Relaxed structures: amorphous Cu36Zr33B31

A learned potential made each cell by melting and quenching, and DFT then relaxed it at 0 K.

A cell of the glass, with its volume free (B31Cu35Zr33), relaxed in r2SCAN:
99
Lattice="11.0435 0 0 0 11.0435 0 0 0 11.0435" pbc="T T T"
Cu 3.708 10.979 0.05
B 7.503 10.352 0.185
B 2.549 3.54 0.268
Cu 4.536 2.48 0.6
B 8.87 5.668 0.637
Zr 1.4 1.446 0.748
Cu 4.342 8.518 0.687
B 9.968 2.121 0.934
Zr 6.391 4.784 0.926
Zr 10.625 7.456 0.922
Zr 9.831 10.631 0.867
Zr 7.309 1.689 1.082
Zr 7.125 7.941 1.236
Cu 5.679 10.457 1.21
B 4.855 6.592 1.31
Zr 0.332 4.311 1.369
Cu 1.401 9.761 1.732
Cu 8.881 3.725 1.884
B 1.543 6.131 2.104
Zr 3.461 4.416 2.303
B 5.363 2.915 2.481
Cu 3.197 7.382 2.454
Cu 7.677 10.479 2.485
Zr 3.695 0.889 2.614
B 1.258 0.462 3.036
Cu 9.157 8.728 3.019
Zr 8.867 6.105 3.135
Zr 9.903 1.572 3.264
Cu 0.964 7.694 3.314
Cu 6.177 1.162 3.378
Cu 1.599 2.535 3.42
Cu 5.426 9.334 3.434
B 10.073 3.956 3.684
Zr 5.571 6.439 3.735
Cu 2.825 9.645 3.747
Zr 7.165 3.639 3.991
Zr 1.118 5.19 4.366
B 7.1 8.233 4.368
Zr 0.022 9.901 4.37
Cu 3.075 7.642 4.833
Cu 4.711 0.147 5.007
Cu 10.321 7.308 5.044
B 8.71 8.472 5.023
Cu 2.195 0.501 5.104
Zr 7.639 10.795 5.088
Cu 3.684 5.451 5.223
Zr 3.939 2.907 5.274
B 6.269 1.72 5.383
Cu 9.669 4.672 5.504
B 9.895 0.488 5.649
B 5.706 4.753 5.73
Zr 0.36 2.442 5.906
B 6.134 3.178 6.119
B 7.464 8.734 6.109
Zr 7.651 6.378 6.171
Cu 1.278 7.349 6.262
Zr 5.038 8.743 6.348
B 0.33 11.013 6.485
B 5.296 6.151 6.564
B 3.56 10.846 6.592
Zr 8.307 2.415 6.755
Cu 1.87 9.643 6.791
B 2.273 3.655 6.899
Cu 0.672 4.985 7.101
Zr 9.526 9.277 7.222
B 10.088 0.705 7.311
Cu 2.579 1.475 7.349
Cu 10.131 6.643 7.303
B 7.012 9.907 7.352
Zr 5.523 1.022 7.524
B 7.082 8.182 7.659
Zr 3.251 5.751 7.79
Cu 9.345 4.572 7.927
B 3.559 3.269 7.977
B 5.852 6.972 8.03
Zr 6.063 4.354 8.202
Cu 10.293 2.313 8.486
Cu 3.499 10.477 8.621
Zr 0.814 7.769 8.866
Cu 3.636 8.076 8.883
B 7.071 2.21 9.042
Zr 0.596 0.006 9.063
Zr 8.402 0.284 9.169
Zr 1.327 3.537 9.268
Zr 8.309 6.877 9.473
Zr 6.021 9.224 9.503
Cu 3.328 1.757 9.615
Cu 10.702 5.58 9.933
B 10.016 9.133 9.904
Cu 4.099 4.138 9.954
Cu 5.307 6.578 10.133
Cu 5.747 0.848 10.166
Zr 8.745 3.556 10.24
B 6.22 3.028 10.266
B 10.438 1.633 10.433
B 8.405 9.103 10.525
Cu 2.362 9.198 10.558
B 0.433 9.328 10.796
Zr 2.642 6.209 10.984

A cell of the glass, with its volume free (B31Cu37Zr33), relaxed in r2SCAN:
101
Lattice="11.0912 0 0 0 11.0912 0 0 0 11.0912" pbc="T T T"
B 1.455 1.347 0.013
B 0.032 7.586 0.031
Cu 10.327 0.736 0.102
Cu 5.486 2.696 0.248
Cu 6.168 10.017 0.173
Cu 8.043 2.152 0.419
Cu 7.679 8.214 0.353
Zr 10.726 3.265 1.044
Cu 8.236 10.986 0.966
B 1.84 0.198 1.24
Zr 9.341 6.186 1.228
B 2.764 9.802 1.221
Cu 2.067 4.88 1.446
B 2.307 1.858 1.504
B 4.034 1.924 1.456
Cu 4.262 6.046 1.734
B 4.662 9.937 1.733
Zr 1.565 7.538 1.801
B 9.198 1.473 1.929
Cu 6.675 6.713 1.891
Zr 9.912 9.119 1.916
B 1.123 9.963 1.964
Zr 7.376 3.879 2.222
Zr 6.057 0.968 2.385
B 3.468 8.881 2.401
Cu 7.174 9.513 2.474
Zr 0.168 0.786 2.992
Zr 3.992 3.529 2.997
Cu 0.292 5.193 2.964
Zr 3.217 0.137 3.213
Cu 1.416 3.1 3.185
B 8.093 7.728 3.184
B 8.052 5.957 3.384
B 9.343 4.828 3.475
Cu 8.592 0.269 3.577
Cu 9.475 2.77 3.559
Zr 5.258 8.214 3.553
Cu 5.712 5.546 3.796
Cu 0.941 9.387 3.916
B 2.898 8.55 4.046
B 6.006 3.146 4.139
Zr 10.109 7.03 4.316
Zr 2.659 6.008 4.489
B 7.36 6.941 4.666
Cu 5.919 10.681 4.687
Cu 7.502 1.988 4.884
Cu 2.345 2.247 5.237
Zr 7.983 9.188 5.198
Cu 10.088 1.181 5.426
Zr 10.921 4.026 5.461
Zr 7.711 4.657 5.459
Cu 4.79 4.239 5.577
Cu 1.307 0.12 5.713
Cu 1.441 8.025 5.715
Cu 10.47 9.745 5.764
Zr 4.91 1.597 6.009
B 1.061 5.986 6.254
Zr 5.274 7.027 6.327
Zr 3.593 9.699 6.258
B 7.87 7.027 6.372
Cu 7.955 0.456 6.602
B 0.665 1.958 6.557
Cu 9.168 2.706 7.053
Zr 2.534 4.107 7.099
Cu 6.115 9.988 7.166
Zr 10.315 7.324 7.268
Cu 6.885 2.627 7.396
B 7.087 5.974 7.408
B 0.421 5.231 7.627
Cu 1.171 9.616 7.663
Cu 8.74 9.547 7.752
Zr 10.338 0.512 8.191
Zr 2.294 1.072 8.221
Zr 5.315 4.726 8.241
Zr 2.439 7.174 8.155
B 4.572 0.126 8.28
Cu 0.323 3.196 8.251
B 4.54 8.478 8.378
Zr 8.811 4.955 8.527
Cu 4.787 2.163 8.837
Zr 6.921 7.942 8.806
B 10.531 9.216 8.818
B 3.442 9.863 8.84
B 4.704 6.885 8.988
B 5.235 9.886 9.221
Zr 6.991 0.565 9.267
B 0.35 7.862 9.359
Cu 9.529 2.669 9.694
Cu 7.096 3.276 9.712
B 0.469 1.978 9.903
Cu 9.432 7.418 9.909
Zr 0.408 5.415 10.02
Cu 9.14 9.867 10.186
Cu 3.217 5.857 10.434
B 1.647 7.463 10.443
Zr 1.156 9.829 10.49
Zr 2.83 3.236 10.566
Zr 6.203 5.568 10.8
Zr 3.891 0.292 10.879
Zr 4.117 8.296 10.92
B 8.564 4.228 10.991

A cell of the glass, with its volume free (B31Cu35Zr33), relaxed in r2SCAN:
99
Lattice="11.0711 0 0 0 11.0711 0 0 0 11.0711" pbc="T T T"
Cu 0.225 9.118 0.211
Zr 1.365 6.617 0.301
Cu 6.778 6.828 0.438
Cu 3.725 4.93 0.561
Cu 3.851 7.557 0.807
B 5.797 10.827 0.788
Zr 9.283 10.783 0.86
B 6.187 4.927 1.001
B 8.472 2.668 1.103
B 9.868 3.745 1.113
B 10.003 5.593 1.113
B 6.908 3.371 1.168
B 2.235 8.853 1.195
Cu 0.571 2.09 1.263
Zr 3.32 2.395 1.922
B 2.834 5.794 2.078
Zr 6.951 8.933 2.118
Zr 1.113 10.755 2.202
Zr 4.052 10.228 2.259
Zr 0.76 4.479 2.446
Zr 6.564 1.297 2.495
Zr 8.242 4.918 2.57
Zr 10.021 7.743 2.609
Cu 5.588 3.815 2.788
Zr 5.227 6.488 2.846
Zr 9.762 1.957 3.228
B 10.163 10.298 3.249
Zr 2.184 7.65 3.309
B 1.185 1.966 3.481
B 7.726 7.062 3.555
Cu 3.276 4.593 3.698
Cu 8.272 10.643 3.741
B 2.65 0.891 3.796
B 5.154 8.839 3.873
B 6.069 10.249 3.917
B 0.289 9.319 4.024
B 2.597 2.566 4.298
Cu 0.23 6.024 4.473
Cu 2.248 9.934 4.626
Cu 7.472 3.028 4.709
Cu 6.821 5.421 4.76
Cu 9.565 4.27 4.891
Cu 6.709 0.761 5.124
Cu 9.049 6.69 5.073
Cu 9.562 9.106 5.07
Cu 4.27 7.633 5.226
Zr 0.337 0.371 5.299
Zr 4.819 3.11 5.323
Cu 2.496 6.027 5.511
Zr 6.958 8.367 5.468
Zr 1.088 3.684 5.749
Zr 4.444 10.38 5.769
Cu 2.862 1.432 6.189
Zr 0.557 8.062 6.179
Cu 5.058 5.687 6.424
B 10.426 5.927 6.422
Cu 8.648 10.81 6.389
Zr 9.421 2.211 6.725
B 6.609 10.427 6.683
B 10.048 4.427 6.938
Cu 2.962 7.919 7.136
Zr 7.709 5.138 7.304
Cu 2.009 10.22 7.294
Cu 9.363 7.635 7.51
Zr 6.3 1.576 7.576
B 5.471 3.968 7.57
Cu 3.036 5.348 7.676
Cu 5.347 7.838 7.714
Cu 1.13 1.695 7.875
B 5.557 10.015 7.892
B 3.955 9.45 8.146
Cu 3.867 0.452 8.428
B 9.383 3.938 8.425
Zr 0.42 5.187 8.64
B 8.596 1.074 8.691
B 8.13 2.809 8.715
Zr 7.845 9.844 8.689
Zr 10.671 10.678 8.702
Zr 3.547 3.027 8.833
Cu 0.685 8.099 8.862
B 6.415 3.554 8.951
Cu 7.354 7.245 9.061
Cu 3.121 7.298 9.376
Zr 5.283 5.653 9.505
B 2.786 5.215 9.713
Zr 10.271 2.356 10.075
Zr 2.376 9.898 10.102
Zr 5.269 9.137 10.236
Cu 1.926 1.416 10.341
Zr 9.574 7.358 10.397
Zr 7.063 1.457 10.49
Zr 8.2 4.576 10.496
Cu 1.622 3.822 10.793
B 7.655 8.669 10.849
B 0.321 0.24 10.934
Cu 4.298 0.848 10.9
Cu 5.31 3.314 10.944
B 10.785 4.707 10.991
B 7.144 10.23 11.066

A cell of the glass, with its volume free (B31Cu37Zr33), relaxed in r2SCAN:
101
Lattice="11.1137 0 0 0 11.1137 0 0 0 11.1137" pbc="T T T"
B 0.448 9.821 0.177
Cu 6.102 10.945 0.19
Zr 1.36 7.32 0.462
Zr 3.049 10.094 0.698
B 10.244 2.478 0.791
Cu 2.635 2.196 0.858
Cu 5.478 8.717 0.869
Cu 9.269 5.588 1.03
Zr 5.275 5.685 0.983
Cu 7.972 9.383 0.976
Zr 5.294 2.286 1.117
B 2.823 5.631 1.097
Zr 0.742 4.267 1.28
B 10.067 9.887 1.263
Zr 0.605 0.754 1.691
B 3.281 4.122 1.734
B 9.336 3.549 1.828
Zr 8.594 1.065 1.864
B 0.684 9.42 1.934
Cu 7.552 7.081 1.968
Cu 3.696 7.569 1.994
Cu 6.264 10.62 2.4
B 2.847 0.576 2.474
B 10.522 2.578 2.577
Zr 10.262 7.494 2.587
B 1.963 8.438 2.64
Zr 7.201 4.19 2.72
B 4.616 4.031 2.836
B 2.181 10.137 2.848
B 10.395 10.274 2.879
Cu 5.867 8.339 3.187
B 5.28 2.596 3.466
B 9.049 2.868 3.468
Zr 2.197 5.972 3.508
Cu 4.53 0.595 3.571
Cu 10.349 4.71 3.618
Cu 5.15 6.121 3.595
Zr 2.697 2.65 3.739
Zr 8.335 9.558 3.783
B 2.136 0.241 4.037
B 5.914 10.323 4.368
Zr 10.492 1.17 4.489
Zr 7.139 1.404 4.468
Zr 0.633 9.132 4.535
Zr 3.67 8.927 4.726
Zr 7.915 6.413 4.758
B 10.751 6.587 4.831
B 9.678 7.911 4.967
Cu 8.329 3.696 5.224
Zr 5.4 4.071 5.262
Cu 1.215 4.137 5.354
Cu 6.398 8.757 5.516
Cu 5.27 6.658 5.962
B 8.433 8.442 6.045
Cu 9.776 10.064 6.014
Cu 10.206 4.801 6.083
Cu 3.198 5.165 6.14
Cu 1.493 6.872 6.075
Zr 4.783 0.377 6.234
Zr 1.756 0.253 6.404
Cu 9.002 1.823 6.594
B 1.889 8.907 6.693
Cu 0.176 2.585 6.902
Cu 6.711 2.586 7.027
B 5.014 8.948 6.98
Cu 7.444 5.005 7.149
B 0.298 9.574 7.107
Zr 7.49 10.647 7.22
Zr 10.235 7.115 7.259
B 3.418 9.674 7.281
Zr 2.922 2.746 7.364
Cu 10.552 0.433 7.815
Cu 4.961 4.474 7.827
Zr 3.55 7.215 7.836
Cu 0.971 4.679 7.897
Zr 7.05 7.643 7.893
B 3.477 0.168 8.162
Cu 9.473 3.871 8.201
Cu 9.602 9.352 8.316
Cu 8.262 1.787 8.813
B 6.712 4.02 8.873
Cu 1.295 6.682 9.068
Zr 1.524 9.523 9.086
Zr 5.46 1.832 9.203
Zr 5.077 9.719 9.208
Cu 8.312 5.782 9.368
Cu 5.673 5.952 9.498
B 7.798 9.528 9.497
B 7.188 0.054 9.557
Zr 0.426 2.397 9.708
Cu 2.806 1.019 9.832
Cu 10.664 5.236 9.976
Zr 3.141 4.364 10.159
B 5.658 3.987 10.289
Zr 9.581 0.063 10.365
Cu 3.803 7.457 10.504
Zr 9.671 7.934 10.534
B 1.013 0.177 10.556
Cu 7.025 7.653 10.579
B 7.365 1.29 10.745
Zr 8.166 3.494 10.836

A cell of the glass, with its volume free (B31Cu35Zr33), relaxed in r2SCAN:
99
Lattice="11.0297 0 0 0 11.0297 0 0 0 11.0297" pbc="T T T"
B 0.67 10.547 0.071
B 10.028 0.06 0.327
Cu 0.625 1.701 0.353
Cu 1.607 4.867 0.474
Cu 1.7 7.39 0.49
Zr 7.177 6.715 0.62
Zr 5.503 3.695 0.67
Zr 4.103 6.226 0.988
Cu 8.262 4.192 1.129
Zr 2.771 10.913 1.37
B 4.093 1.906 1.536
Cu 5.705 9.101 1.667
Zr 8.886 1.699 1.781
Zr 10.288 6.1 1.833
Zr 6.04 0.69 1.887
Cu 10.879 3.426 1.861
Zr 8.464 9.443 2.001
Cu 0.047 0.199 2.192
Cu 3.453 8.242 2.294
Zr 2.405 3.209 2.372
B 6.059 5.399 2.397
Cu 2.049 6.068 2.714
Zr 0.941 8.75 2.708
B 4.849 2.708 2.817
B 8.389 7.147 2.795
B 7.717 5.578 2.867
B 3.981 1.256 3.138
Cu 6.747 3.477 3.218
B 9.833 7.927 3.319
Cu 9.169 4.088 3.423
Cu 4.485 4.739 3.559
Zr 6.085 7.424 3.703
B 1.298 10.85 3.785
Cu 7.779 1.068 4.021
Cu 0.575 4.72 3.999
Zr 3.845 10.04 4.075
Cu 6.666 10.036 4.195
Zr 0.065 1.996 4.529
Zr 9.56 10.046 4.61
Cu 2.583 1.222 4.83
Cu 8.667 6.806 4.816
Cu 0.188 7.21 4.9
Zr 3.261 6.898 5.014
Cu 2.702 3.691 5.056
Zr 5.234 1.907 5.166
Cu 8.036 3.098 5.288
B 9.107 1.401 5.486
Cu 9.81 4.9 5.568
B 5.161 8.892 5.728
Zr 6.247 5.211 5.852
B 5.868 10.471 6.045
Zr 1.093 9.987 6.074
B 3.844 4.986 6.319
B 4.168 10.664 6.31
B 10.193 0.582 6.475
Zr 7.483 8.448 6.515
B 1.562 2.685 6.599
B 5.221 7.481 6.635
Zr 1.159 5.208 6.73
B 1.598 7.629 6.758
Cu 3.306 8.846 6.834
B 0.627 1.356 6.986
B 9.663 9.95 6.959
Zr 7.728 0.441 7.185
B 5.271 0.572 7.21
Zr 9.74 2.911 7.442
Cu 6.934 3.022 7.367
Cu 8.6 5.728 7.392
Cu 3.33 3.424 7.493
Zr 10.382 7.745 7.703
Zr 2.855 0.742 7.911
Cu 5.26 4.416 8.322
Zr 3.574 6.532 8.328
Cu 6.318 6.621 8.252
B 8.912 9.565 8.428
Zr 5.251 9.531 8.526
B 10.436 5.016 8.562
Zr 10.723 0.122 8.856
B 7.82 1.961 9.088
Zr 1.198 3.141 9.136
Zr 5.405 1.733 9.264
Cu 7.827 8.115 9.329
Zr 1.902 9.05 9.366
Zr 7.734 4.378 9.525
Cu 0.923 6.168 9.504
Cu 3.496 4.328 10.006
B 5.454 5.672 10.029
Cu 9.48 6.331 9.956
B 3.539 10.791 9.974
B 1.877 0.374 10.131
B 5.4 7.406 10.063
Cu 9.473 2.017 10.227
Zr 7.768 10.754 10.317
Cu 10.334 4.218 10.65
B 6.28 8.767 10.698
Cu 3.132 1.997 10.764
B 7.296 2.208 10.813
Zr 10.201 8.71 10.778
Cu 4.056 8.856 10.916

A cell of the glass, with its volume free (B31Cu37Zr33), relaxed in r2SCAN:
101
Lattice="11.1131 0 0 0 11.1131 0 0 0 11.1131" pbc="T T T"
Zr 0.42 3.115 0.029
Cu 1.975 5.51 0.049
Cu 1.61 0.698 0.091
B 2.092 7.66 0.212
Zr 10.757 6.742 0.388
Cu 6.735 3.409 0.599
B 6.15 7.749 0.657
Cu 3.97 8.078 1.195
Zr 10.25 0.306 1.253
B 10.332 8.88 1.515
B 1.961 4.166 1.601
B 2.288 2.466 1.667
B 0.379 4.833 1.715
Zr 9.043 4.256 1.934
Zr 1.561 9.551 1.908
B 1.203 1.242 2.029
Cu 8.085 1.733 2.041
Cu 4.102 10.521 2.021
Zr 5.489 1.67 2.07
Zr 5.754 5.461 2.2
Cu 7.461 10.503 2.342
Zr 2.071 6.465 2.628
Zr 8.448 7.204 2.588
B 10.729 5.947 2.744
B 11.018 7.781 2.696
Cu 3.545 3.88 2.795
Zr 5.603 8.674 3.07
B 0.433 0.522 3.364
Zr 0.617 3.167 3.42
Zr 9.805 9.759 3.734
Cu 7.105 3.182 3.795
Zr 2.924 1.367 3.918
Cu 9.457 1.692 3.948
B 7.608 5.339 3.921
B 0.931 8.535 4.028
B 5.035 11.035 3.954
B 4.921 3.205 4.146
Cu 4.313 6.38 4.19
B 0.908 10.223 4.241
B 6.508 6.677 4.271
B 5.291 1.597 4.467
Cu 10.668 7.005 4.588
Cu 7.313 9.138 4.883
Zr 3.035 9.699 5.023
Cu 1.05 5.223 5.069
Cu 3.331 4.338 5.195
Zr 9.482 4.345 5.159
Cu 2.304 7.238 5.224
Zr 7.191 0.634 5.454
B 5.393 9.961 5.453
B 4.568 0.403 5.572
Zr 0.327 0.918 5.774
Zr 6.313 4.805 5.812
Zr 8.346 7.09 6.04
B 2.284 2.441 6.158
Cu 9.224 10.059 6.227
B 2.874 0.778 6.319
Zr 5.027 7.659 6.35
Zr 0.414 8.755 6.576
Zr 4.699 2.435 6.704
Cu 0.664 3.655 6.86
Cu 10.784 6.071 6.917
Cu 7.963 2.74 7.112
B 2.71 3.818 7.159
Cu 2.163 6.003 7.193
B 1.951 10.63 7.216
Cu 4.317 5.078 7.642
Cu 8.846 0.636 7.835
Cu 2.771 8.453 7.829
Zr 4.362 10.612 7.823
Cu 8.675 4.99 7.856
Zr 7.074 9.272 7.885
Cu 0.065 0.01 8.162
Cu 6.554 6.548 8.242
Cu 10.304 2.544 8.465
Cu 9.591 9.326 8.468
Cu 6.568 0.94 8.583
Zr 2.134 1.694 8.554
Cu 9.704 7.058 8.95
Zr 6.339 3.776 9.005
Cu 2.271 4.443 9.046
Cu 11.056 4.94 8.969
B 5.025 8.654 9.018
B 4.717 1.719 9.139
Cu 1.39 6.983 9.262
B 8.014 10.713 9.513
B 9.697 10.87 9.89
B 10.867 1.007 9.996
B 6.296 7.975 9.999
Cu 9.18 4.127 10.125
Zr 4.289 6.593 10.075
Zr 0.583 9.43 10.146
Cu 3.274 9.311 10.269
Zr 8.375 1.684 10.528
B 5.735 1.766 10.548
Cu 3.848 0.646 10.7
Zr 7.631 6.056 10.697
Zr 5.903 10.277 10.79
Zr 3.79 3.39 11.026
B 5.595 4.872 10.974
Zr 8.523 8.963 11.049
